Relaxed structures: Pn-3m Cu2O(110) on I4/mmm Ba2ZrO4(001)

2 cells of Cu2O(110) on 3 of Ba2ZrO4(001), with [001] along [010]; the film is strained by +4.6% and −1.4% in the plane and −3.0% along its normal. The learned potential PET-MAD placed the film on the substrate, for up to three pairs of terminations. DFT then relaxed up to 6 Å on each side of the interface, with the rest of the substrate held and the rest of the film rigid, and the same atoms of each slab alone.

The interface (18 Ba, 64 Cu, 68 O and 9 Zr atoms), relaxed in r2SCAN+rVV10:
159
Lattice="4.1816 0 0 0 12.5449 0 0 0 56" pbc="T T F"
O 4.17 0.004 7.278
O 4.17 4.186 7.278
O 4.17 8.368 7.278
Ba 2.094 2.093 7.396
Ba 2.094 6.275 7.396
Ba 2.094 10.457 7.396
Zr 4.179 0.002 9.342
O 4.175 2.093 9.348
O 2.086 4.179 9.346
Zr 4.179 4.184 9.342
O 4.175 6.275 9.348
O 2.086 8.36 9.346
Zr 4.179 8.366 9.342
O 4.175 10.457 9.348
O 2.086 12.542 9.346
Ba 2.088 2.091 11.351
Ba 2.088 6.273 11.351
Ba 2.088 10.455 11.351
O 4.176 0.008 11.493
O 4.176 4.19 11.493
O 4.176 8.371 11.493
O 2.091 2.091 13.956
O 2.091 6.272 13.956
O 2.091 10.454 13.956
Ba 0 0 14.092
Ba 0 4.182 14.092
Ba 0 8.363 14.092
O 2.091 0 16.074
O 0 2.091 16.074
Zr 2.091 2.091 16.074
O 2.091 4.182 16.074
O 0 6.272 16.074
Zr 2.091 6.272 16.074
O 2.091 8.363 16.074
O 0 10.454 16.074
Zr 2.091 10.454 16.074
Ba 0 0 18.057
Ba 0 4.182 18.057
Ba 0 8.363 18.057
O 2.091 2.091 18.193
O 2.091 6.272 18.193
O 2.091 10.454 18.193
O 4.13 4.179 20.615
O 0.042 8.381 20.706
O 0.029 12.503 20.681
Ba 2.072 2.096 20.793
Ba 2.079 6.293 20.82
Ba 2.1 10.429 20.838
O 4.17 2.081 22.742
O 2.042 4.171 22.732
Zr 4.123 4.19 22.731
O 2.109 0.014 22.81
O 0.008 6.272 22.785
Zr 0.011 8.352 22.81
O 2.124 8.383 22.804
Zr 0.002 12.543 22.755
O 0.02 10.457 22.851
Ba 2.014 2.246 24.767
O 4.112 4.127 24.776
O 0.215 8.363 24.919
Ba 2.015 10.532 24.911
O 0.134 12.535 24.891
Ba 1.883 5.988 24.971
Cu 4.01 0.603 26.559
Cu 3.946 8.199 26.623
O 1.586 4.858 27.57
O 1.231 10.959 27.558
O 3.156 1.563 27.901
Cu 2.434 3.28 27.942
Cu 2.055 0.024 27.972
Cu 2.205 9.513 28.134
Cu 2.454 6.355 28.151
O 3.277 8.002 28.292
Cu 0.477 4.759 29.049
Cu 0.226 11.052 29.096
Cu 0.239 1.623 29.253
Cu 0.463 7.939 29.502
O 1.468 1.684 30.641
Cu 2.527 3.205 30.649
O 3.602 4.71 30.592
Cu 2.45 0.12 30.705
O 3.464 11.123 30.686
Cu 2.651 6.284 30.786
O 1.708 7.877 30.849
Cu 2.57 9.513 30.823
Cu 0.413 1.641 32.136
Cu 0.414 4.778 32.135
Cu 0.413 7.914 32.136
Cu 0.414 11.05 32.135
Cu 2.507 0.071 33.592
O 3.476 1.641 33.591
Cu 2.505 3.211 33.59
O 1.532 4.778 33.591
Cu 2.507 6.343 33.592
O 3.476 7.914 33.591
Cu 2.505 9.484 33.59
O 1.532 11.05 33.591
Cu 0.414 1.642 35.045
Cu 0.413 4.778 35.045
Cu 0.414 7.914 35.045
Cu 0.413 11.05 35.045
Cu 2.505 0.075 36.5
O 1.532 1.642 36.5
Cu 2.507 3.207 36.501
O 3.476 4.778 36.5
Cu 2.505 6.347 36.5
O 1.532 7.914 36.5
Cu 2.507 9.479 36.501
O 3.476 11.05 36.5
Cu 0.413 1.641 37.955
Cu 0.414 4.778 37.954
Cu 0.413 7.914 37.955
Cu 0.414 11.05 37.954
Cu 2.507 0.071 39.41
O 3.476 1.641 39.409
Cu 2.505 3.211 39.409
O 1.532 4.778 39.41
Cu 2.507 6.343 39.41
O 3.476 7.914 39.409
Cu 2.505 9.484 39.409
O 1.532 11.05 39.41
Cu 0.414 1.642 40.864
Cu 0.413 4.778 40.864
Cu 0.414 7.914 40.864
Cu 0.413 11.05 40.864
Cu 2.505 0.075 42.318
O 1.532 1.642 42.319
Cu 2.507 3.207 42.32
O 3.476 4.778 42.319
Cu 2.505 6.347 42.318
O 1.532 7.914 42.319
Cu 2.507 9.479 42.32
O 3.476 11.05 42.319
Cu 0.413 1.641 43.774
Cu 0.414 4.778 43.773
Cu 0.413 7.914 43.774
Cu 0.414 11.05 43.773
Cu 2.562 0.064 45.219
Cu 2.558 3.228 45.217
O 1.551 4.784 45.193
Cu 2.562 6.337 45.219
Cu 2.558 9.501 45.217
O 1.551 11.057 45.193
O 3.53 1.647 45.254
O 3.53 7.92 45.254
Cu 0.252 4.778 46.523
Cu 0.252 11.051 46.523
Cu 0.533 1.648 46.687
Cu 0.533 7.92 46.687
Cu 2.752 0.173 47.986
Cu 2.75 3.125 47.989
Cu 2.752 6.445 47.986
Cu 2.75 9.397 47.989
O 1.716 1.648 48.068
O 1.716 7.921 48.068
O 3.572 4.784 48.224
O 3.572 11.056 48.224
Cu 1.227 4.785 48.746
Cu 1.227 11.057 48.746

The strained slab of Pn-3m Cu2O(110) alone (64 Cu and 32 O atoms), relaxed in r2SCAN+rVV10:
96
Lattice="4.1816 0 0 0 12.5449 0 0 0 35.84" pbc="T T F"
Cu 0.511 0.024 7.238
Cu 1.056 7.673 7.158
O 3.392 7.888 7.588
O 3.66 1.528 7.68
O 1.768 4.641 7.788
Cu 2.523 9.518 7.822
O 1.537 11.064 7.753
Cu 2.749 3.12 7.916
Cu 2.716 6.167 7.851
Cu 2.598 0.049 8.245
Cu 0.54 1.707 9.201
Cu 0.594 4.707 9.179
Cu 0.405 10.908 9.226
Cu 0.076 7.971 9.324
O 3.567 4.822 10.598
Cu 2.499 6.339 10.615
O 1.444 7.874 10.602
O 1.609 1.669 10.72
Cu 2.608 3.234 10.663
Cu 2.442 9.43 10.664
O 3.442 10.989 10.685
Cu 2.529 0.062 10.78
Cu 0.414 1.637 12.104
Cu 0.415 4.774 12.104
Cu 0.414 7.91 12.104
Cu 0.415 11.046 12.104
Cu 2.508 0.067 13.56
O 3.477 1.637 13.559
Cu 2.506 3.207 13.559
O 1.533 4.774 13.559
Cu 2.508 6.339 13.56
O 3.477 7.91 13.559
Cu 2.506 9.479 13.559
O 1.533 11.046 13.559
Cu 0.415 1.638 15.013
Cu 0.414 4.773 15.014
Cu 0.415 7.91 15.013
Cu 0.414 11.046 15.014
Cu 2.506 0.071 16.468
O 1.533 1.637 16.468
Cu 2.508 3.203 16.469
O 3.477 4.773 16.468
Cu 2.506 6.343 16.468
O 1.533 7.91 16.468
Cu 2.508 9.475 16.469
O 3.477 11.046 16.468
Cu 0.414 1.637 17.923
Cu 0.415 4.774 17.922
Cu 0.414 7.91 17.923
Cu 0.415 11.046 17.922
Cu 2.508 0.067 19.378
O 3.477 1.637 19.378
Cu 2.506 3.207 19.377
O 1.533 4.774 19.378
Cu 2.508 6.339 19.378
O 3.477 7.91 19.378
Cu 2.506 9.479 19.377
O 1.533 11.046 19.378
Cu 0.415 1.638 20.832
Cu 0.414 4.773 20.832
Cu 0.415 7.91 20.832
Cu 0.414 11.046 20.832
Cu 2.506 0.071 22.287
O 1.533 1.637 22.287
Cu 2.508 3.203 22.288
O 3.477 4.773 22.287
Cu 2.506 6.343 22.287
O 1.533 7.91 22.287
Cu 2.508 9.475 22.288
O 3.477 11.046 22.287
Cu 0.414 1.637 23.742
Cu 0.415 4.774 23.741
Cu 0.414 7.91 23.742
Cu 0.415 11.046 23.741
Cu 2.563 0.06 25.187
O 3.53 1.643 25.222
Cu 2.559 3.224 25.185
O 1.552 4.78 25.161
Cu 2.563 6.333 25.187
O 3.53 7.916 25.222
Cu 2.559 9.496 25.185
O 1.552 11.053 25.161
Cu 0.253 4.774 26.491
Cu 0.253 11.047 26.491
Cu 0.534 1.644 26.656
Cu 0.534 7.916 26.656
Cu 2.753 0.168 27.954
O 1.717 1.644 28.036
Cu 2.751 3.121 27.957
Cu 2.753 6.441 27.954
O 1.717 7.917 28.036
Cu 2.751 9.393 27.957
O 3.573 4.78 28.192
O 3.573 11.052 28.192
Cu 1.228 4.781 28.714
Cu 1.228 11.053 28.714
